Relaxed structures from a DFT study of C on Se's site in free-standing monolayer 1T-SnSe2

They can include metastable forms and reference structures, such as a clean host or a free molecule. Learned potentials proposed many of the starting structures, and made any amorphous part.

A slab (CSe71Sn36), relaxed in HSE06:
108
Lattice="22.9362 0 0 -11.4681 19.8634 0 0 0 19" pbc="T T F"
Se 3.743 4.368 7.731
Se 1.996 0.78 7.771
Se -0.239 4.649 7.769
Se 5.789 1.038 7.879
Se 7.62 4.392 7.892
Se 5.703 7.715 7.892
Se 1.882 7.805 7.878
Se 9.599 1.089 7.967
Se 13.435 1.121 8.012
Se 17.29 1.178 8.031
Se 21.355 1.294 7.971
Se 11.47 4.415 7.994
Se 9.552 7.723 7.972
Se 7.647 11.038 7.995
Se -0.022 11.069 8.016
Se 3.832 11.079 7.968
Se 1.932 14.369 8.01
Se 5.778 14.385 8.014
Se -3.804 17.62 8.016
Se 0.031 17.662 8.01
Se 3.872 17.684 8
Se 7.755 17.694 8.033
Se 15.313 4.44 8.069
Se 13.381 7.73 8.055
Se 17.191 7.736 8.102
Se -2.004 7.8 8.051
Se 11.473 11.035 8.057
Se 15.29 11.036 8.092
Se -3.839 11.056 8.088
Se -5.725 14.322 8.089
Se -1.908 14.348 8.052
Se 13.383 14.331 8.105
Se 9.591 14.353 8.072
Se -7.627 17.539 8.054
Se 19.157 4.433 8.172
Se 11.507 17.685 8.175
Sn 1.601 3.132 8.978
Sn 5.611 3.277 9.366
Sn 3.733 6.531 9.364
Sn 0.007 6.673 9.447
Sn -7.596 19.844 9.45
Sn 7.669 0.001 9.518
Sn 19.274 0.093 9.529
C -0.407 1.973 9.479
Sn 9.507 3.304 9.506
Sn 7.588 6.588 9.456
Sn 5.703 9.892 9.507
Sn 1.924 9.952 9.518
Sn 11.503 0.01 9.56
Sn 15.359 0.019 9.568
Sn 13.367 3.318 9.581
Sn 11.434 6.611 9.563
Sn 15.27 6.629 9.648
Sn 9.531 9.908 9.564
Sn 13.361 9.921 9.633
Sn -1.909 9.965 9.626
Sn -3.811 13.249 9.646
Sn 7.646 13.228 9.584
Sn 0.024 13.262 9.588
Sn 3.849 13.267 9.561
Sn -5.704 16.538 9.627
Sn -1.882 16.564 9.588
Sn 1.951 16.575 9.568
Sn 5.785 16.602 9.569
Sn 17.202 3.334 9.662
Sn -3.847 6.677 9.69
Sn -5.743 9.947 9.662
Sn -7.637 13.227 9.664
Sn 11.464 13.221 9.651
Sn -9.52 16.504 9.694
Sn 9.577 16.541 9.665
Sn -1.926 3.517 9.837
Sn -11.296 19.749 9.84
Se 3.557 2.222 10.831
Se 1.79 5.278 10.829
Se 7.534 2.226 11.02
Se 5.626 5.456 10.952
Se 3.782 8.721 11.02
Se 11.426 2.216 11.108
Se 9.48 5.499 11.069
Se 0.043 8.821 11.096
Se 7.59 8.771 11.069
Se 1.943 12.142 11.117
Se 5.72 12.097 11.109
Se 0.039 15.472 11.143
Se 3.864 15.479 11.123
Se -5.717 18.8 11.098
Se -1.892 18.786 11.117
Se 1.958 18.782 11.122
Se 5.838 18.821 11.093
Se 15.281 2.21 11.162
Se 19.135 2.209 11.219
Se 13.332 5.51 11.16
Se 17.185 5.537 11.234
Se 11.42 8.8 11.151
Se 15.267 8.83 11.211
Se -3.824 8.871 11.233
Se -5.725 12.144 11.228
Se 9.526 12.102 11.163
Se 13.369 12.117 11.212
Se -1.877 12.159 11.187
Se -7.608 15.427 11.235
Se 7.642 15.44 11.165
Se 11.476 15.425 11.238
Se -3.787 15.468 11.188
Se 9.569 18.779 11.221
Se -1.849 5.679 11.266
Se -9.386 18.734 11.269

A slab (CSe71Sn36, charge -1, net moment 1 μB), relaxed in r2SCAN+rVV10:
108
Lattice="22.8928 0 0 -11.4464 19.8258 0 0 0 19" pbc="T T F"
Se 2.01 1.042 7.82
Se 20.882 1.043 7.821
Se -0.001 4.524 7.82
Se 5.765 1.101 7.981
Se 9.548 1.1 8.025
Se 13.345 1.1 8.025
Se 17.129 1.101 7.982
Se 3.787 4.39 7.994
Se 7.625 4.406 8.021
Se 11.446 4.404 8.031
Se 15.268 4.406 8.02
Se 19.106 4.389 7.994
Se -1.927 7.746 7.981
Se 1.928 7.746 7.981
Se 5.72 7.705 8.021
Se 9.538 7.709 8.031
Se 13.355 7.71 8.031
Se 17.172 7.705 8.02
Se -3.819 11.023 8.025
Se 0 11.028 8.014
Se 3.819 11.023 8.025
Se 7.63 11.015 8.032
Se 11.446 11.016 8.031
Se 15.263 11.016 8.032
Se -5.718 14.311 8.026
Se -1.908 14.319 8.028
Se 1.908 14.319 8.028
Se 5.718 14.311 8.025
Se 9.542 14.324 8.022
Se 13.351 14.324 8.022
Se -7.61 17.588 7.982
Se -3.804 17.617 8.014
Se 0 17.623 8.027
Se 3.804 17.617 8.014
Se 7.61 17.588 7.983
Se 11.446 17.655 7.996
Sn 3.794 0.013 9.499
Sn 19.099 0.013 9.501
Sn 0.001 0.136 9.484
Sn -1.791 3.237 9.486
Sn 1.79 3.238 9.483
Sn 0 6.585 9.499
Sn 7.622 0.003 9.587
Sn 11.447 0.003 9.604
Sn 15.271 0.003 9.587
Sn 5.678 3.293 9.575
Sn 9.526 3.303 9.601
Sn 13.366 3.303 9.6
Sn 17.214 3.294 9.575
Sn -3.784 6.576 9.574
Sn 3.784 6.576 9.576
Sn 7.616 6.6 9.598
Sn 11.446 6.607 9.604
Sn 15.277 6.6 9.597
Sn -5.716 9.904 9.601
Sn -1.906 9.904 9.587
Sn 1.906 9.904 9.587
Sn 5.716 9.903 9.601
Sn 9.537 9.914 9.604
Sn 13.356 9.914 9.604
Sn -7.636 13.229 9.602
Sn -3.818 13.216 9.605
Sn 0 13.214 9.599
Sn 3.818 13.216 9.605
Sn 7.636 13.229 9.601
Sn 11.446 13.235 9.599
Sn -5.73 16.528 9.588
Sn -1.911 16.524 9.599
Sn 1.911 16.524 9.599
Sn 5.73 16.527 9.587
Sn -9.551 16.566 9.576
Sn 9.551 16.566 9.577
C 0 2.204 10.237
Se 3.76 2.182 11.098
Se 19.132 2.183 11.099
Se -1.862 5.471 11.098
Se 1.862 5.47 11.098
Se 0 8.784 11.132
Se -5.747 18.739 11.132
Se 5.747 18.738 11.132
Se -9.548 18.784 11.099
Se 9.549 18.783 11.1
Se 7.61 2.209 11.162
Se 11.446 2.207 11.177
Se 15.283 2.209 11.162
Se 5.705 5.497 11.159
Se 9.534 5.507 11.176
Se 13.359 5.507 11.175
Se 17.188 5.497 11.159
Se -3.81 8.79 11.162
Se 3.81 8.791 11.162
Se 7.628 8.807 11.176
Se 11.447 8.811 11.18
Se 15.264 8.807 11.175
Se -5.727 12.114 11.178
Se -1.908 12.109 11.173
Se 1.908 12.109 11.172
Se 5.727 12.114 11.178
Se 9.541 12.119 11.177
Se 13.352 12.12 11.176
Se -7.647 15.436 11.163
Se -3.821 15.423 11.173
Se 0 15.42 11.175
Se 3.821 15.424 11.173
Se 7.646 15.435 11.163
Se 11.446 15.442 11.161
Se -1.913 18.728 11.173
Se 1.913 18.728 11.172

A slab (CSe71Sn36, charge -1, net moment 1 μB), relaxed in r2SCAN+rVV10:
108
Lattice="22.8928 0 0 -11.4464 19.8258 0 0 0 19" pbc="T T F"
Se 3.761 4.372 7.721
Se 1.999 0.766 7.757
Se -0.243 4.647 7.751
Se 5.785 1.039 7.873
Se 7.603 4.385 7.891
Se 5.693 7.695 7.888
Se 1.887 7.794 7.863
Se 9.578 1.084 7.959
Se 13.413 1.125 8.003
Se 17.243 1.171 8.013
Se 21.32 1.292 7.963
Se 11.458 4.413 7.992
Se 9.54 7.711 7.974
Se 13.351 7.711 8.049
Se -1.998 7.785 8.027
Se 7.645 11.022 7.992
Se -0.01 11.057 7.992
Se 3.822 11.058 7.952
Se -1.897 14.327 8.031
Se 1.929 14.339 7.99
Se 5.775 14.359 8.004
Se -7.612 17.507 8.04
Se -3.786 17.594 8.001
Se 0.026 17.632 7.994
Se 7.73 17.65 8.016
Se 3.878 17.658 7.986
Se 15.276 4.432 8.058
Se 19.118 4.438 8.143
Se 17.16 7.729 8.083
Se -3.84 11.039 8.064
Se 11.445 11.014 8.053
Se 15.267 11.02 8.079
Se -5.715 14.288 8.071
Se 9.571 14.319 8.065
Se 13.365 14.304 8.093
Se 11.496 17.642 8.155
Sn 1.62 3.137 8.976
Sn 5.61 3.272 9.38
Sn 3.731 6.526 9.375
Sn 0.009 6.671 9.446
Sn 7.661 0.001 9.524
Sn 19.237 0.092 9.536
C -0.395 1.974 9.472
Sn 9.496 3.299 9.52
Sn 7.577 6.578 9.475
Sn 1.924 9.938 9.513
Sn 5.697 9.878 9.516
Sn -7.572 19.803 9.457
Sn 11.486 0.013 9.564
Sn 15.334 0.024 9.569
Sn 13.347 3.313 9.591
Sn 11.416 6.6 9.58
Sn 9.516 9.891 9.581
Sn 13.339 9.904 9.643
Sn -1.903 9.952 9.616
Sn -3.798 13.227 9.64
Sn 0.029 13.241 9.58
Sn 3.846 13.245 9.56
Sn 7.635 13.207 9.594
Sn -5.687 16.506 9.628
Sn -1.873 16.535 9.585
Sn 1.953 16.548 9.567
Sn 5.78 16.572 9.571
Sn 17.175 3.327 9.661
Sn 15.245 6.617 9.652
Sn -3.839 6.67 9.679
Sn -5.729 9.931 9.659
Sn -7.618 13.203 9.665
Sn 11.445 13.199 9.66
Sn -9.497 16.47 9.693
Sn 9.561 16.515 9.67
Sn -1.918 3.522 9.814
Sn -11.263 19.709 9.824
Se 3.573 2.218 10.857
Se 1.798 5.293 10.851
Se 7.516 2.218 11.047
Se 5.615 5.446 10.981
Se 3.769 8.705 11.039
Se 11.419 2.212 11.135
Se 9.471 5.497 11.101
Se 0.055 8.816 11.107
Se 7.587 8.758 11.1
Se 1.94 12.122 11.128
Se 5.716 12.086 11.133
Se 3.87 15.454 11.14
Se -1.884 18.749 11.135
Se -5.691 18.77 11.119
Se 1.966 18.754 11.141
Se 5.83 18.787 11.112
Se 15.25 2.205 11.182
Se 19.118 2.221 11.233
Se 13.309 5.499 11.186
Se 17.165 5.535 11.247
Se 11.398 8.783 11.18
Se 15.255 8.817 11.23
Se -3.82 8.854 11.239
Se -5.709 12.121 11.24
Se -1.863 12.148 11.195
Se 9.508 12.079 11.19
Se 13.356 12.104 11.235
Se -3.763 15.44 11.201
Se 0.037 15.44 11.155
Se 7.624 15.408 11.186
Se 9.572 18.752 11.239
Se -1.846 5.681 11.267
Se -7.596 15.393 11.251
Se 11.467 15.401 11.258
Se -9.358 18.693 11.279

A slab (CSe71Sn36, charge -2), relaxed in r2SCAN+rVV10:
108
Lattice="22.8928 0 0 -11.4464 19.8258 0 0 0 19" pbc="T T F"
Se 2.034 1.03 7.8
Se 20.86 1.033 7.797
Se -0.002 4.549 7.796
Se 5.766 1.1 7.999
Se 9.55 1.106 8.043
Se 13.343 1.106 8.042
Se 17.128 1.101 7.996
Se 3.756 4.371 8.04
Se 7.617 4.403 8.048
Se 15.275 4.404 8.047
Se 19.137 4.372 8.039
Se -1.928 7.747 7.996
Se 1.929 7.746 7.996
Se 5.715 7.7 8.047
Se 17.178 7.7 8.047
Se -3.824 11.023 8.041
Se 0.001 11.03 8.027
Se 3.824 11.022 8.041
Se -5.721 14.308 8.043
Se -1.907 14.32 8.041
Se 1.907 14.32 8.04
Se 5.722 14.308 8.042
Se 9.544 14.332 8.047
Se 13.349 14.333 8.048
Se -7.608 17.588 7.999
Se -3.802 17.616 8.029
Se 0 17.622 8.041
Se 3.803 17.616 8.027
Se 7.61 17.587 7.997
Se 11.447 17.693 8.04
Se 11.446 4.404 8.057
Se 9.537 7.71 8.058
Se 13.356 7.71 8.058
Se 7.63 11.015 8.056
Se 11.447 11.017 8.058
Se 15.263 11.016 8.056
Sn 3.776 0.024 9.509
Sn 19.118 0.025 9.506
Sn 0.001 0.217 9.537
Sn -1.717 3.194 9.537
Sn 1.719 3.196 9.537
Sn 0 6.561 9.505
Sn 7.614 0.007 9.604
Sn 11.447 0.006 9.62
Sn 15.28 0.007 9.601
Sn 5.654 3.288 9.603
Sn 9.521 3.303 9.623
Sn 13.373 3.303 9.622
Sn 17.24 3.289 9.601
Sn -3.767 6.556 9.6
Sn 3.768 6.556 9.601
Sn 7.609 6.596 9.625
Sn 11.447 6.606 9.628
Sn 15.284 6.596 9.625
Sn -5.712 9.898 9.621
Sn -1.904 9.894 9.601
Sn 1.904 9.894 9.601
Sn 5.713 9.898 9.621
Sn 9.536 9.915 9.628
Sn 13.357 9.915 9.628
Sn -7.638 13.234 9.623
Sn -3.82 13.215 9.619
Sn 0 13.21 9.609
Sn 3.821 13.215 9.619
Sn 7.639 13.234 9.621
Sn 11.447 13.243 9.625
Sn -5.737 16.534 9.604
Sn -1.914 16.526 9.61
Sn 1.915 16.526 9.609
Sn 5.738 16.535 9.602
Sn -9.559 16.59 9.603
Sn 9.56 16.59 9.601
C 0.002 2.202 10.491
Se 3.761 2.175 11.129
Se 19.133 2.175 11.127
Se -1.855 5.474 11.127
Se 1.855 5.475 11.127
Se 0 8.783 11.143
Se -5.747 18.739 11.146
Se 5.748 18.739 11.143
Se -9.541 18.787 11.129
Se 9.541 18.787 11.128
Se 7.611 2.214 11.182
Se 11.447 2.209 11.196
Se 15.284 2.214 11.18
Se 5.702 5.495 11.186
Se 9.538 5.505 11.201
Se 13.355 5.505 11.2
Se 17.191 5.495 11.186
Se -3.813 8.787 11.18
Se 3.813 8.789 11.18
Se 7.629 8.813 11.2
Se 11.446 8.812 11.204
Se 15.265 8.813 11.2
Se -5.728 12.112 11.195
Se -1.906 12.108 11.183
Se 1.906 12.108 11.183
Se 5.729 12.113 11.194
Se 9.537 12.118 11.2
Se 13.356 12.118 11.2
Se -7.65 15.433 11.182
Se -3.821 15.425 11.185
Se 0.001 15.42 11.183
Se 3.822 15.426 11.183
Se 7.65 15.434 11.18
Se 11.446 15.446 11.186
Se -1.914 18.727 11.185
Se 1.916 18.727 11.183

A slab (CSe71Sn36, charge -2, net moment 2 μB), relaxed in r2SCAN+rVV10:
108
Lattice="22.8928 0 0 -11.4464 19.8258 0 0 0 19" pbc="T T F"
Se 2.001 1.05 7.818
Se 20.894 1.05 7.814
Se 0.001 4.513 7.819
Se 5.768 1.109 7.984
Se 9.535 1.112 8.021
Se 13.354 1.112 8.017
Se 17.124 1.11 7.976
Se 3.787 4.389 8.003
Se 7.623 4.396 8.027
Se 11.445 4.406 8.037
Se 15.268 4.397 8.024
Se 19.106 4.391 7.999
Se -1.936 7.745 7.983
Se 1.936 7.744 7.982
Se 5.711 7.707 8.024
Se 9.547 7.714 8.035
Se 13.344 7.715 8.035
Se 17.182 7.708 8.025
Se -3.823 11.008 8.02
Se -0.001 11.023 8.005
Se 3.821 11.006 8.014
Se 7.631 11.012 8.03
Se 11.447 11.003 8.031
Se 15.262 11.014 8.035
Se -5.732 14.316 8.019
Se -1.901 14.324 8.013
Se 1.897 14.323 8.008
Se 5.732 14.315 8.009
Se 9.535 14.329 8.016
Se 13.36 14.33 8.02
Se -7.613 17.582 7.981
Se -3.808 17.619 8.008
Se -0.002 17.615 8.011
Se 3.806 17.62 7.999
Se 7.615 17.582 7.972
Se 11.447 17.657 7.994
Sn 3.793 0.013 9.501
Sn 19.099 0.013 9.493
Sn 0 0.139 9.484
Sn -1.787 3.235 9.487
Sn 1.788 3.235 9.49
Sn 0 6.583 9.501
Sn 7.622 0.003 9.586
Sn 11.446 0.004 9.597
Sn 15.27 0.003 9.578
Sn 5.678 3.294 9.583
Sn 9.526 3.303 9.607
Sn 13.366 3.303 9.603
Sn 17.214 3.294 9.578
Sn -3.784 6.575 9.581
Sn 3.784 6.575 9.582
Sn 7.616 6.601 9.607
Sn 11.446 6.607 9.611
Sn 15.276 6.6 9.604
Sn -5.716 9.903 9.604
Sn -1.906 9.904 9.584
Sn 1.905 9.904 9.582
Sn 5.715 9.903 9.599
Sn 9.537 9.914 9.607
Sn 13.355 9.914 9.608
Sn -7.636 13.229 9.602
Sn -3.819 13.216 9.598
Sn 0 13.214 9.584
Sn 3.818 13.216 9.589
Sn 7.635 13.229 9.594
Sn 11.446 13.234 9.599
Sn -5.73 16.528 9.584
Sn -1.911 16.524 9.586
Sn 1.911 16.524 9.58
Sn 5.729 16.528 9.573
Sn -9.553 16.566 9.576
Sn 9.552 16.566 9.571
C -0.001 2.203 10.249
Se 3.757 2.188 11.106
Se 19.134 2.186 11.1
Se -1.867 5.465 11.104
Se 1.866 5.466 11.105
Se 0 8.796 11.132
Se -5.738 18.732 11.133
Se 5.737 18.731 11.123
Se -9.556 18.78 11.101
Se 9.553 18.78 11.096
Se 7.609 2.206 11.166
Se 11.447 2.215 11.18
Se 15.284 2.204 11.16
Se 5.692 5.491 11.17
Se 9.544 5.5 11.186
Se 13.349 5.499 11.184
Se 17.2 5.489 11.167
Se -3.808 8.791 11.164
Se 3.808 8.793 11.162
Se 7.626 8.822 11.182
Se 11.446 8.813 11.186
Se 15.265 8.82 11.184
Se -5.735 12.11 11.179
Se -1.894 12.106 11.166
Se 1.896 12.107 11.162
Se 5.734 12.111 11.171
Se 9.528 12.117 11.177
Se 13.362 12.116 11.181
Se -7.646 15.437 11.162
Se -3.818 15.436 11.167
Se 0.002 15.42 11.158
Se 3.819 15.436 11.158
Se 7.643 15.437 11.153
Se 11.444 15.455 11.161
Se -1.922 18.718 11.167
Se 1.924 18.718 11.162

A slab (CSe71Sn36), relaxed in r2SCAN+rVV10:
108
Lattice="22.8928 0 0 -11.4464 19.8258 0 0 0 19" pbc="T T F"
Se 11.433 17.371 7.683
Se 1.855 1.023 7.795
Se 9.508 14.207 7.843
Se -7.652 17.623 7.847
Se 5.713 1.125 7.855
Se 9.556 1.099 7.899
Se 13.405 1.118 7.95
Se 3.756 4.428 7.891
Se 7.606 4.404 7.89
Se 11.51 4.392 7.924
Se 5.708 7.679 7.898
Se 9.548 7.681 7.902
Se 13.382 7.67 7.927
Se -1.92 7.828 7.938
Se 1.926 7.792 7.875
Se 17.147 7.761 7.918
Se 3.806 11.039 7.9
Se 7.624 10.97 7.894
Se 11.441 10.959 7.885
Se 15.266 11.011 7.913
Se -3.851 11.078 7.938
Se 0.014 11.075 7.92
Se 13.373 14.248 7.851
Se -5.73 14.328 7.905
Se 1.908 14.346 7.916
Se 5.714 14.297 7.893
Se -1.916 14.36 7.918
Se 3.828 17.648 7.923
Se 7.603 17.587 7.881
Se -3.803 17.654 7.888
Se 0.009 17.655 7.921
Se 17.23 1.122 8.02
Se 20.974 1.095 8.02
Se 15.41 4.392 8.004
Se -0.437 4.611 8.014
Se 19.333 4.402 8.179
Sn 11.456 19.504 9.104
C -1.922 4.275 9.281
Sn 3.788 0.021 9.398
Sn 11.444 13.159 9.438
Sn 9.502 16.403 9.393
Sn 13.374 16.446 9.395
Sn 7.616 0.023 9.46
Sn 11.451 0.022 9.503
Sn 15.282 -0.001 9.541
Sn 1.863 3.349 9.489
Sn 5.698 3.306 9.454
Sn 9.549 3.303 9.475
Sn 13.409 3.304 9.528
Sn 3.807 6.617 9.486
Sn 7.623 6.59 9.476
Sn 11.451 6.588 9.494
Sn 15.269 6.603 9.537
Sn -3.887 6.813 9.514
Sn 0.075 6.817 9.485
Sn 5.719 9.893 9.482
Sn 9.534 9.872 9.479
Sn 13.352 9.89 9.49
Sn -5.748 9.98 9.521
Sn -1.917 10.019 9.511
Sn 1.924 9.982 9.491
Sn 3.811 13.221 9.486
Sn 7.614 13.158 9.469
Sn 15.259 13.217 9.483
Sn -3.826 13.277 9.502
Sn -0.001 13.269 9.497
Sn 1.911 16.544 9.497
Sn 5.706 16.476 9.472
Sn -5.732 16.552 9.457
Sn -1.912 16.562 9.488
Sn 7.61 19.72 9.545
Sn 17.294 3.298 9.687
Sn -1.39 2.429 10.366
Se -1.924 5.514 10.865
Se -9.642 18.743 10.914
Se 3.827 2.158 11.037
Se 7.603 2.215 11.037
Se 5.701 5.488 11.047
Se 9.542 12.084 11.038
Se 13.347 12.112 11.048
Se -7.674 15.437 11.04
Se 7.645 15.371 11.029
Se 11.449 15.387 10.97
Se 9.617 18.63 10.962
Se -5.784 18.761 11.016
Se 11.473 2.209 11.079
Se 15.307 2.202 11.148
Se 9.535 5.506 11.061
Se 13.368 5.5 11.098
Se 17.221 5.592 11.143
Se 1.863 5.68 11.103
Se 3.805 8.819 11.055
Se 7.639 8.785 11.06
Se 11.442 8.791 11.066
Se 15.268 8.827 11.088
Se -3.842 8.911 11.129
Se 0 8.908 11.101
Se 1.908 12.15 11.081
Se 5.715 12.111 11.064
Se -5.739 12.169 11.092
Se -1.921 12.202 11.092
Se 3.818 15.405 11.068
Se -3.83 15.469 11.065
Se -0.009 15.46 11.076
Se 5.718 18.629 11.1
Se 1.909 18.74 11.092
Se -1.928 18.753 11.062
Se 19.053 1.992 11.317

A slab (CSe71Sn36), relaxed in HSE06:
108
Lattice="22.9362 0 0 -11.4681 19.8634 0 0 0 19" pbc="T T F"
Se 11.459 17.362 7.693
Se 1.897 1.016 7.865
Se 5.732 1.134 7.925
Se 9.573 1.111 7.924
Se 9.551 7.689 7.945
Se 1.94 7.792 7.937
Se 7.633 10.983 7.916
Se 11.467 10.979 7.913
Se 15.289 11.031 7.94
Se 0.013 11.098 7.926
Se 3.82 11.053 7.912
Se 9.53 14.24 7.864
Se 5.73 14.321 7.89
Se 13.401 14.27 7.881
Se -5.745 14.36 7.926
Se -1.917 14.386 7.914
Se 1.916 14.379 7.904
Se 7.629 17.613 7.882
Se -7.648 17.651 7.895
Se -3.813 17.69 7.904
Se 0.014 17.691 7.916
Se 3.833 17.684 7.914
Se 13.431 1.124 7.953
Se 17.264 1.133 8.023
Se 21.026 1.086 8.033
Se 7.606 4.408 7.972
Se 11.516 4.405 7.953
Se 15.444 4.406 8.031
Se 5.701 7.681 7.977
Se 13.402 7.692 7.959
Se 17.174 7.78 7.955
Se -1.939 7.86 7.992
Se -3.859 11.102 7.955
Se 3.72 4.41 8.087
Se -0.45 4.639 8.107
Se 19.363 4.436 8.241
Sn 11.507 19.524 9.065
C -1.957 4.288 9.337
Sn 9.525 16.439 9.4
Sn 13.411 16.476 9.418
Sn 3.8 0.024 9.457
Sn 7.631 0.02 9.481
Sn 11.477 0.02 9.492
Sn 15.319 -0.001 9.521
Sn 9.567 3.305 9.499
Sn 13.428 3.305 9.53
Sn 7.63 6.599 9.533
Sn 11.468 6.603 9.512
Sn -3.899 6.841 9.549
Sn 0.081 6.813 9.534
Sn 5.729 9.919 9.494
Sn 9.549 9.892 9.493
Sn 13.375 9.912 9.503
Sn -5.761 10.005 9.535
Sn -1.92 10.044 9.508
Sn 1.926 9.995 9.496
Sn 3.819 13.246 9.465
Sn 7.631 13.189 9.465
Sn 11.466 13.186 9.45
Sn 15.287 13.242 9.497
Sn -3.831 13.303 9.493
Sn 0.004 13.296 9.472
Sn 5.72 16.507 9.451
Sn -5.736 16.576 9.465
Sn -1.913 16.592 9.47
Sn 1.918 16.575 9.469
Sn 7.633 19.754 9.523
Sn 5.703 3.3 9.562
Sn 3.809 6.625 9.594
Sn 15.295 6.619 9.557
Sn 17.311 3.305 9.701
Sn 1.851 3.319 9.792
Sn 21.483 2.413 10.412
Se -1.962 5.515 10.896
Se 9.659 18.671 10.924
Se -9.676 18.751 10.923
Se 5.734 12.149 11.04
Se 9.558 12.111 11.029
Se 13.369 12.127 11.046
Se 1.909 12.185 11.05
Se 3.821 15.436 11.029
Se 7.655 15.406 11.01
Se 11.466 15.41 10.967
Se -7.673 15.452 11.043
Se -3.827 15.488 11.044
Se 0.002 15.488 11.036
Se -5.766 18.748 11.022
Se -1.915 18.776 11.043
Se 7.68 2.205 11.064
Se 11.499 2.205 11.066
Se 15.313 2.195 11.128
Se 5.74 5.513 11.128
Se 9.572 5.509 11.075
Se 13.388 5.508 11.091
Se 17.232 5.606 11.149
Se 7.653 8.82 11.071
Se 11.471 8.813 11.064
Se 3.835 8.894 11.074
Se 15.286 8.851 11.087
Se -3.853 8.95 11.135
Se -0.027 8.953 11.094
Se -5.749 12.196 11.084
Se -1.919 12.227 11.063
Se 5.734 18.657 11.063
Se 1.923 18.766 11.055
Se 3.985 2.064 11.179
Se 1.876 5.832 11.23
Se 19.011 1.98 11.307

A slab (CSe71Sn36, charge +2), relaxed in HSE06:
108
Lattice="22.9362 0 0 -11.4681 19.8634 0 0 0 19" pbc="T T F"
Se 20.774 0.958 7.328
Se 4.047 4.541 7.941
Se 1.958 1.139 8.096
Se 0.054 4.435 8.092
Se 19.046 4.366 8.145
Se 1.95 7.771 8.147
Se 11.395 17.624 8.141
Se 5.795 1.113 8.157
Se 7.747 4.439 8.176
Se -1.92 7.7 8.207
Se 17.2 7.707 8.24
Se 5.809 7.796 8.168
Se 9.608 7.751 8.228
Se 3.836 11.064 8.249
Se 11.48 11.053 8.249
Se 13.366 14.353 8.236
Se -7.668 17.663 8.211
Se 9.588 1.101 8.265
Se 13.392 1.08 8.336
Se 11.514 4.41 8.269
Se 15.302 4.371 8.291
Se 13.4 7.723 8.255
Se -3.828 11.025 8.269
Se -0.011 11.033 8.253
Se 15.297 11.038 8.26
Se 7.667 11.076 8.254
Se -5.745 14.349 8.272
Se -1.925 14.341 8.294
Se 1.896 14.35 8.316
Se 5.72 14.372 8.321
Se 9.527 14.379 8.278
Se -0.007 17.646 8.324
Se -3.83 17.651 8.264
Se 17.24 1.006 8.439
Se 3.805 17.649 8.401
Se 7.58 17.742 8.433
C 21.549 1.405 8.832
Sn 2.193 3.474 9.323
Sn 20.929 3.39 9.587
Sn 11.489 19.74 9.588
Sn 3.865 0.038 9.695
Sn 5.837 3.338 9.679
Sn 0.054 6.639 9.688
Sn 3.898 6.697 9.672
Sn 7.657 0.006 9.801
Sn 9.591 3.322 9.815
Sn 11.492 6.632 9.821
Sn 15.295 6.619 9.821
Sn 19.113 6.616 9.765
Sn 7.697 6.651 9.756
Sn -5.732 9.928 9.825
Sn -1.907 9.924 9.814
Sn 1.922 9.939 9.786
Sn 9.578 9.947 9.813
Sn 13.391 9.939 9.819
Sn 5.761 9.956 9.798
Sn -7.648 13.246 9.825
Sn -3.832 13.237 9.848
Sn 11.468 13.247 9.812
Sn -5.739 16.56 9.821
Sn 13.375 16.555 9.763
Sn 13.37 3.308 9.876
Sn 17.158 3.28 9.877
Sn -0.019 13.228 9.857
Sn 3.8 13.221 9.863
Sn 7.638 13.236 9.859
Sn -1.934 16.544 9.864
Sn 1.863 16.525 9.92
Sn 9.508 16.53 9.868
Sn -0.03 19.855 9.879
Sn 5.665 16.485 9.959
Sn 3.729 19.838 9.968
Sn 7.395 19.719 10.24
Se 1.958 5.418 11.148
Se 3.756 2.299 11.153
Se 5.738 5.523 11.249
Se 7.618 2.234 11.341
Se -1.804 5.376 11.271
Se 0.02 8.759 11.33
Se 3.832 8.795 11.327
Se -5.787 18.811 11.34
Se -9.627 18.922 11.274
Se 11.448 2.214 11.428
Se 19.183 2.214 11.379
Se 9.562 5.534 11.364
Se 13.404 5.529 11.407
Se 17.26 5.503 11.371
Se -3.789 8.769 11.369
Se 7.66 8.83 11.355
Se 11.486 8.842 11.382
Se 15.312 8.821 11.386
Se -5.74 12.135 11.4
Se -1.922 12.105 11.407
Se 1.892 12.091 11.405
Se 5.73 12.119 11.41
Se 9.576 12.156 11.394
Se 13.381 12.162 11.383
Se -7.683 15.507 11.371
Se -3.857 15.455 11.412
Se 11.482 15.506 11.364
Se -1.963 18.765 11.419
Se 9.597 18.813 11.376
Se 15.28 2.21 11.478
Se -0.046 15.42 11.451
Se 3.77 15.388 11.489
Se 7.642 15.436 11.466
Se 1.834 18.741 11.498
Se 5.564 18.659 11.672
